Relaxed structures: R-3m Pt2Te3(0001) on P63/mmc Zr3Al3C5(0001)

9 cells of Pt2Te3(0001) on 13 of Zr3Al3C5(0001), with [2-1-10] along [7-5-20]; the film is strained by +0.1% and +0.1% in the plane and +0.0% along its normal. The learned potential PET-MAD placed the film on the substrate, for up to three pairs of terminations. DFT then relaxed up to 6 Å on each side of the interface, with the rest of the substrate held and the rest of the film rigid, and the same atoms of each slab alone.

The interface (39 Al, 65 C, 36 Pt, 54 Te and 39 Zr atoms), relaxed in r2SCAN+rVV10:
233
Lattice="-3.3443 11.5849 0 -8.3607 -8.6887 0 0 0 43.2" pbc="T T F"
Al -6.692 -5.795 6.926
Al -8.364 -2.898 6.926
Al -5.02 -2.898 6.926
Al -10.036 -0.002 6.926
Al -6.692 -0.002 6.926
Al -3.348 -0.002 6.926
Al -0.003 -0.002 6.926
Al -8.364 2.894 6.926
Al -5.02 2.894 6.926
Al -1.675 2.894 6.926
Al -6.692 5.79 6.926
Al -3.348 5.79 6.926
Al -5.02 8.687 6.926
C -8.364 -4.83 7.128
C -5.02 -4.83 7.128
C -10.036 -1.933 7.128
C -6.692 -1.933 7.128
C -3.348 -1.933 7.128
C -8.364 0.963 7.128
C -5.02 0.963 7.128
C -1.675 0.963 7.128
C -10.036 3.859 7.128
C -6.692 3.859 7.128
C -3.348 3.859 7.128
C -5.02 6.755 7.128
C -3.348 9.652 7.128
Al -8.359 -4.826 9.093
Al -5.015 -4.826 9.093
Al -10.031 -1.93 9.093
Al -6.687 -1.93 9.093
Al -3.343 -1.93 9.093
Al -8.359 0.967 9.093
Al -5.015 0.967 9.093
Al -1.671 0.967 9.093
Al -10.031 3.863 9.093
Al -6.687 3.863 9.093
Al -3.343 3.863 9.093
Al -5.015 6.759 9.093
Al -3.343 9.655 9.093
C -8.359 -8.688 9.974
C -6.687 -5.791 9.974
C -8.36 -2.895 9.974
C -5.015 -2.895 9.974
C -10.032 0.001 9.974
C -6.687 0.001 9.974
C -3.343 0.001 9.974
C -8.36 2.897 9.974
C -5.015 2.897 9.974
C -1.671 2.897 9.974
C -6.687 5.794 9.974
C -3.343 5.794 9.974
C -5.015 8.69 9.974
Zr -8.361 -6.758 11.399
Zr -6.688 -3.862 11.399
Zr -8.361 -0.965 11.399
Zr -5.016 -0.965 11.399
Zr -1.672 -0.965 11.399
Zr -10.033 1.931 11.399
Zr -6.689 1.931 11.399
Zr -3.344 1.931 11.399
Zr -8.361 4.827 11.399
Zr -5.016 4.827 11.399
Zr -1.672 4.827 11.399
Zr -6.689 7.723 11.399
Zr -3.344 7.723 11.399
C -8.361 -4.827 12.652
C -5.016 -4.827 12.652
C -10.033 -1.931 12.652
C -6.689 -1.931 12.652
C -3.344 -1.931 12.652
C -8.361 0.965 12.652
C -5.016 0.965 12.652
C -1.672 0.965 12.652
C -10.033 3.862 12.652
C -6.689 3.862 12.652
C -3.344 3.862 12.652
C -5.016 6.758 12.652
C -3.344 9.654 12.652
Zr -6.693 -5.785 14.05
Zr -10.024 -0.001 14.039
Zr -3.35 -0.001 14.045
Zr -0.002 0.004 14.024
Zr -8.358 2.899 14.046
Zr -1.674 2.904 14.046
Zr -3.342 5.793 14.049
Zr -5.021 8.686 14.04
Zr -8.358 -2.894 14.053
Zr -5.023 -2.897 14.052
Zr -6.685 -0.003 14.054
Zr -5.019 2.896 14.052
Zr -6.693 5.794 14.052
C -8.363 -6.749 15.411
C -6.689 -3.862 15.436
C -8.359 -0.963 15.433
C -5.016 -0.967 15.434
C -1.679 -0.97 15.397
C -10.02 1.934 15.402
C -6.683 1.935 15.443
C -3.361 1.933 15.431
C -8.35 4.833 15.432
C -5.015 4.825 15.449
C -1.678 4.823 15.437
C -6.683 7.715 15.437
C -3.343 7.709 15.419
Zr -3.334 9.659 16.649
Zr -8.363 -4.823 16.717
Zr -5.026 -4.823 16.718
Zr -10.018 -1.928 16.708
Zr -6.688 -1.938 16.725
Zr -3.348 -1.94 16.695
Zr -8.361 0.956 16.704
Zr -5.015 0.952 16.712
Zr -1.66 0.958 16.668
Zr -10.049 3.862 16.677
Zr -6.698 3.86 16.715
Zr -3.337 3.852 16.71
Zr -5.009 6.759 16.704
C -0.007 -0.001 18.047
C -8.369 -2.885 18.249
C -5.003 -2.916 18.241
C -10.023 0.051 18.199
C -1.692 2.865 18.248
C -4.965 8.699 18.244
C -6.728 -5.779 18.276
C -3.328 -0.051 18.262
C -6.69 -0.007 18.284
C -8.383 2.924 18.267
C -5.021 2.878 18.298
C -6.683 5.803 18.295
C -3.323 5.8 18.289
Al -1.615 -0.958 18.9
Al -10.072 1.973 18.914
Al -3.289 7.743 18.948
Al -8.386 -6.799 18.963
Al -6.703 -3.833 19.026
Al -8.382 -0.962 19.032
Al -5.026 -1.008 19.004
Al -6.716 1.924 18.976
Al -3.348 1.878 18.964
Al -5.003 4.824 18.972
Al -1.654 4.807 18.991
Al -8.394 4.858 18.973
Al -6.657 7.745 18.975
Te -11.489 2.993 21.159
Te -6.364 -2.063 21.407
Te -10.132 -1.011 21.382
Te -9.228 -4.759 21.503
Te -5.975 8.545 21.546
Te -3.644 0.999 21.585
Te -7.431 1.84 21.626
Te -8.642 5.656 21.607
Te -4.773 4.788 21.673
Pt -7.505 -6.539 22.947
Pt -1.968 -0.67 22.853
Pt -9.733 1.188 22.869
Pt -4.219 7.031 22.926
Pt -4.763 -3.619 22.993
Pt -8.629 -2.638 22.974
Pt -5.84 0.263 23.005
Pt -3.055 3.199 22.971
Pt -6.971 4.097 23.009
Te -3.616 9.301 24.173
Te -6.989 -4.25 24.341
Te -4.211 -1.352 24.337
Te -1.357 1.547 24.275
Te -9.231 3.357 24.308
Te -2.545 5.484 24.34
Te -8.018 -0.462 24.364
Te -5.254 2.551 24.433
Te -6.501 6.359 24.435
Te -9.184 -4.896 26.923
Te -6.397 -1.999 26.923
Te -10.298 -1.034 26.923
Te -3.61 0.897 26.923
Te -7.511 1.862 26.923
Te -11.413 2.828 26.923
Te -4.725 4.758 26.923
Te -8.626 5.724 26.923
Te -5.839 8.62 26.923
Pt -7.512 -6.504 28.125
Pt -4.725 -3.608 28.125
Pt -8.627 -2.642 28.125
Pt -1.938 -0.711 28.125
Pt -5.84 0.254 28.125
Pt -9.742 1.219 28.125
Pt -3.053 3.15 28.125
Pt -6.955 4.116 28.125
Pt -4.168 7.012 28.125
Pt -6.955 -4.251 29.593
Pt -4.168 -1.355 29.593
Pt -8.07 -0.389 29.593
Pt -1.381 1.542 29.593
Pt -5.283 2.507 29.593
Pt -9.185 3.472 29.593
Pt -2.496 5.403 29.593
Pt -6.398 6.369 29.593
Pt -3.611 9.265 29.593
Te -9.184 -4.895 30.794
Te -6.397 -1.998 30.794
Te -10.299 -1.033 30.794
Te -3.611 0.898 30.794
Te -7.512 1.863 30.794
Te -11.414 2.829 30.794
Te -4.725 4.76 30.794
Te -8.627 5.725 30.794
Te -5.84 8.621 30.794
Te -7.516 -6.513 33.49
Te -4.729 -3.616 33.49
Te -8.631 -2.651 33.49
Te -1.942 -0.72 33.49
Te -5.844 0.245 33.49
Te -9.745 1.211 33.49
Te -3.057 3.142 33.49
Te -6.959 4.107 33.49
Te -4.172 7.003 33.49
Pt -6.957 -4.26 34.863
Pt -4.17 -1.364 34.863
Pt -8.072 -0.398 34.863
Pt -1.383 1.533 34.863
Pt -5.285 2.498 34.863
Pt -9.186 3.463 34.863
Pt -2.498 5.394 34.863
Pt -6.399 6.36 34.863
Pt -3.613 9.256 34.863
Te -9.186 -4.903 36.254
Te -6.399 -2.007 36.254
Te -10.301 -1.042 36.254
Te -3.612 0.889 36.254
Te -7.514 1.854 36.254
Te -11.416 2.82 36.254
Te -4.727 4.751 36.254
Te -8.629 5.716 36.254
Te -5.842 8.612 36.254

The strained slab of R-3m Pt2Te3(0001) alone (36 Pt and 54 Te atoms), relaxed in r2SCAN+rVV10:
90
Lattice="-3.3443 11.5849 0 -8.3607 -8.6887 0 0 0 28" pbc="T T F"
Te -9.191 -4.922 6.644
Te -6.404 -2.026 6.644
Te -10.305 -1.061 6.644
Te -3.617 0.87 6.644
Te -7.518 1.835 6.644
Te -11.42 2.801 6.644
Te -4.731 4.732 6.644
Te -8.633 5.697 6.644
Te -5.846 8.593 6.644
Pt -7.518 -6.532 8.025
Pt -4.731 -3.636 8.025
Pt -8.633 -2.67 8.025
Pt -1.945 -0.74 8.025
Pt -5.846 0.226 8.025
Pt -9.748 1.191 8.025
Pt -3.059 3.122 8.025
Pt -6.961 4.087 8.025
Pt -4.174 6.984 8.025
Te -6.961 -4.28 9.388
Te -4.174 -1.383 9.388
Te -8.076 -0.418 9.388
Te -1.387 1.513 9.388
Te -5.289 2.478 9.388
Te -9.191 3.444 9.388
Te -2.502 5.374 9.388
Te -6.404 6.34 9.388
Te -3.617 9.236 9.388
Te -9.182 -4.917 12.064
Te -6.395 -2.021 12.064
Te -10.297 -1.056 12.064
Te -3.608 0.875 12.064
Te -7.51 1.841 12.064
Te -11.412 2.806 12.064
Te -4.723 4.737 12.064
Te -8.625 5.702 12.064
Te -5.838 8.598 12.064
Pt -7.511 -6.525 13.266
Pt -4.724 -3.629 13.266
Pt -8.625 -2.664 13.266
Pt -1.937 -0.733 13.266
Pt -5.838 0.232 13.266
Pt -9.74 1.198 13.266
Pt -3.052 3.129 13.266
Pt -6.953 4.094 13.266
Pt -4.166 6.99 13.266
Pt -6.954 -4.272 14.734
Pt -4.167 -1.376 14.734
Pt -8.068 -0.411 14.734
Pt -1.38 1.52 14.734
Pt -5.281 2.485 14.734
Pt -9.183 3.451 14.734
Pt -2.494 5.382 14.734
Pt -6.396 6.347 14.734
Pt -3.609 9.243 14.734
Te -9.183 -4.916 15.935
Te -6.396 -2.02 15.935
Te -10.297 -1.055 15.935
Te -3.609 0.876 15.935
Te -7.511 1.842 15.935
Te -11.412 2.807 15.935
Te -4.724 4.738 15.935
Te -8.625 5.703 15.935
Te -5.838 8.6 15.935
Te -7.514 -6.534 18.631
Te -4.727 -3.638 18.631
Te -8.629 -2.672 18.631
Te -1.94 -0.742 18.631
Te -5.842 0.224 18.631
Te -9.744 1.189 18.631
Te -3.055 3.12 18.631
Te -6.957 4.085 18.631
Te -4.17 6.982 18.631
Pt -6.955 -4.281 20.004
Pt -4.168 -1.385 20.004
Pt -8.07 -0.42 20.004
Pt -1.381 1.511 20.004
Pt -5.283 2.476 20.004
Pt -9.185 3.442 20.004
Pt -2.496 5.372 20.004
Pt -6.398 6.338 20.004
Pt -3.611 9.234 20.004
Te -9.185 -4.925 21.395
Te -6.398 -2.029 21.395
Te -10.299 -1.063 21.395
Te -3.611 0.867 21.395
Te -7.512 1.833 21.395
Te -11.414 2.798 21.395
Te -4.726 4.729 21.395
Te -8.627 5.694 21.395
Te -5.84 8.591 21.395

The interface (39 Al, 65 C, 36 Pt, 54 Te and 39 Zr atoms), relaxed in r2SCAN+rVV10:
233
Lattice="-3.3443 11.5849 0 -8.3607 -8.6887 0 0 0 43.2" pbc="T T F"
Al -8.36 -6.756 6.754
Al -6.688 -3.86 6.754
Al -8.36 -0.964 6.754
Al -5.016 -0.964 6.754
Al -1.671 -0.964 6.754
Al -10.032 1.932 6.754
Al -6.688 1.932 6.754
Al -3.344 1.932 6.754
Al -8.36 4.829 6.754
Al -5.016 4.829 6.754
Al -1.671 4.829 6.754
Al -6.688 7.725 6.754
Al -3.344 7.725 6.754
C -6.687 -5.793 7.191
C -8.359 -2.897 7.191
C -5.015 -2.897 7.191
C -10.031 0 7.191
C -6.687 0 7.191
C -3.343 0 7.191
C -11.703 2.896 7.191
C -8.359 2.896 7.191
C -5.015 2.896 7.191
C -1.671 2.896 7.191
C -6.687 5.792 7.191
C -3.343 5.792 7.191
C -5.015 8.688 7.191
Zr -8.362 -4.827 8.973
Zr -5.018 -4.827 8.973
Zr -10.034 -1.931 8.973
Zr -6.69 -1.931 8.973
Zr -3.346 -1.931 8.973
Zr -8.362 0.966 8.973
Zr -5.018 0.966 8.973
Zr -1.674 0.966 8.973
Zr -10.034 3.862 8.973
Zr -6.69 3.862 8.973
Zr -3.346 3.862 8.973
Zr -5.018 6.758 8.973
Zr -3.346 9.654 8.973
C -8.362 -6.759 10.182
C -6.69 -3.863 10.182
C -8.362 -0.967 10.182
C -5.018 -0.967 10.182
C -1.673 -0.967 10.182
C -10.034 1.929 10.182
C -6.69 1.929 10.182
C -3.345 1.929 10.182
C -8.362 4.826 10.182
C -5.018 4.826 10.182
C -1.673 4.826 10.182
C -6.69 7.722 10.182
C -3.345 7.722 10.182
Zr -6.688 -5.792 11.581
Zr -8.361 -2.896 11.581
Zr -5.016 -2.896 11.581
Zr -10.033 0 11.581
Zr -6.689 0 11.581
Zr -3.344 0 11.581
Zr 0 0 11.581
Zr -8.361 2.896 11.581
Zr -5.016 2.896 11.581
Zr -1.672 2.896 11.581
Zr -6.689 5.793 11.581
Zr -3.344 5.793 11.581
Zr -5.016 8.689 11.581
C -8.361 -4.827 12.965
C -5.016 -4.827 12.965
C -10.033 -1.931 12.965
C -6.689 -1.931 12.965
C -3.344 -1.931 12.965
C -8.361 0.965 12.965
C -5.016 0.965 12.965
C -1.672 0.965 12.965
C -10.033 3.862 12.965
C -6.689 3.862 12.965
C -3.344 3.862 12.965
C -5.016 6.758 12.965
C -3.344 9.654 12.965
Zr -8.362 -6.759 14.276
Zr -6.691 -3.863 14.267
Zr -8.366 -0.963 14.267
Zr -5.017 -0.963 14.266
Zr -1.673 -0.962 14.276
Zr -10.039 1.932 14.276
Zr -6.693 1.931 14.272
Zr -3.344 1.932 14.274
Zr -8.365 4.825 14.274
Zr -5.019 4.828 14.276
Zr -1.674 4.827 14.272
Zr -6.691 7.725 14.272
Zr -3.349 7.727 14.274
C -8.359 -8.687 15.7
C -6.684 -5.797 15.694
C -8.358 -2.898 15.692
C -5.011 -2.893 15.692
C -10.037 0.002 15.692
C -6.689 0.003 15.691
C -3.338 0.007 15.693
C -8.363 2.894 15.695
C -5.014 2.899 15.697
C -1.665 2.896 15.696
C -6.686 5.793 15.697
C -3.343 5.794 15.697
C -5.015 8.696 15.696
Al -6.687 -1.929 16.543
Al -8.349 -4.838 16.571
Al -5.015 -4.829 16.562
Al -10.034 -1.927 16.562
Al -3.337 -1.915 16.569
Al -8.375 0.965 16.57
Al -5.013 0.968 16.561
Al -1.662 0.97 16.591
Al -10.034 3.855 16.592
Al -6.697 3.856 16.572
Al -3.334 3.859 16.572
Al -5.016 6.769 16.572
Al -3.348 9.663 16.591
C -8.332 -4.832 18.538
C -4.997 -4.816 18.526
C -10.028 -1.948 18.524
C -6.684 -1.93 18.504
C -3.347 -1.904 18.536
C -8.377 0.946 18.535
C -5.03 0.974 18.524
C -6.693 3.859 18.538
C -3.337 3.858 18.538
C -5.012 6.765 18.537
C -1.666 0.979 18.562
C -10.02 3.856 18.564
C -3.352 9.653 18.562
Al -8.351 -2.905 18.704
Al -5.007 -2.893 18.704
Al -6.691 -0.005 18.703
Al -5.013 2.899 18.725
Al -6.676 5.786 18.728
Al -3.344 5.784 18.725
Al -6.658 -5.8 18.782
Al -10.045 -0.024 18.776
Al -3.347 0.021 18.774
Al -11.699 2.893 18.843
Al -8.351 2.873 18.792
Al -1.655 2.906 18.788
Al -5.027 8.688 18.786
Te -6.716 -1.913 21.844
Te -5.623 -5.779 21.853
Te -0.026 0.017 21.861
Te -3.914 0.97 21.853
Te -7.836 2.003 21.851
Te -1.186 3.85 21.852
Te -5.043 4.847 21.867
Te -2.252 7.759 21.854
Te -6.111 8.682 21.851
Pt -7.844 -6.42 23.227
Pt -5.041 -3.525 23.208
Pt -8.95 -2.561 23.21
Pt -2.25 -0.638 23.225
Pt -6.159 0.342 23.207
Pt -10.055 1.315 23.227
Pt -3.381 3.224 23.253
Pt -7.278 4.213 23.251
Pt -4.474 7.093 23.255
Te -7.275 -4.165 24.575
Te -4.49 -1.272 24.572
Te -8.386 -0.309 24.574
Te -1.71 1.61 24.605
Te -5.619 2.589 24.603
Te -9.511 3.57 24.605
Te -2.808 5.472 24.607
Te -6.711 6.466 24.605
Te -3.914 9.347 24.606
Te -5.593 -5.742 27.239
Te -2.806 -2.845 27.239
Te -6.708 -1.88 27.239
Te -0.019 0.051 27.239
Te -3.921 1.016 27.239
Te -7.823 1.982 27.239
Te -1.134 3.913 27.239
Te -5.036 4.878 27.239
Te -2.249 7.774 27.239
Pt -7.824 -6.384 28.44
Pt -5.037 -3.488 28.44
Pt -8.938 -2.523 28.44
Pt -2.25 -0.592 28.44
Pt -6.151 0.374 28.44
Pt -10.053 1.339 28.44
Pt -3.365 3.27 28.44
Pt -7.266 4.235 28.44
Pt -4.479 7.131 28.44
Pt -7.266 -4.131 29.908
Pt -4.479 -1.235 29.908
Pt -8.381 -0.27 29.908
Pt -1.693 1.661 29.908
Pt -5.594 2.627 29.908
Pt -9.496 3.592 29.908
Pt -2.807 5.523 29.908
Pt -6.709 6.488 29.908
Pt -3.922 9.384 29.908
Te -5.594 -5.74 31.11
Te -2.807 -2.844 31.11
Te -6.709 -1.879 31.11
Te -0.02 0.052 31.11
Te -3.922 1.017 31.11
Te -7.824 1.983 31.11
Te -1.135 3.914 31.11
Te -5.037 4.879 31.11
Te -2.25 7.775 31.11
Te -7.827 -6.393 33.806
Te -5.04 -3.497 33.806
Te -8.942 -2.531 33.806
Te -2.253 -0.601 33.806
Te -6.155 0.365 33.806
Te -10.057 1.33 33.806
Te -3.368 3.261 33.806
Te -7.27 4.227 33.806
Te -4.483 7.123 33.806
Pt -7.268 -4.14 35.178
Pt -4.481 -1.244 35.178
Pt -8.383 -0.279 35.178
Pt -1.694 1.652 35.178
Pt -5.596 2.618 35.178
Pt -9.498 3.583 35.178
Pt -2.809 5.514 35.178
Pt -6.711 6.479 35.178
Pt -3.924 9.375 35.178
Te -5.596 -5.749 36.57
Te -2.809 -2.853 36.57
Te -6.711 -1.888 36.57
Te -0.022 0.043 36.57
Te -3.924 1.009 36.57
Te -7.825 1.974 36.57
Te -1.137 3.905 36.57
Te -5.038 4.87 36.57
Te -2.252 7.766 36.57
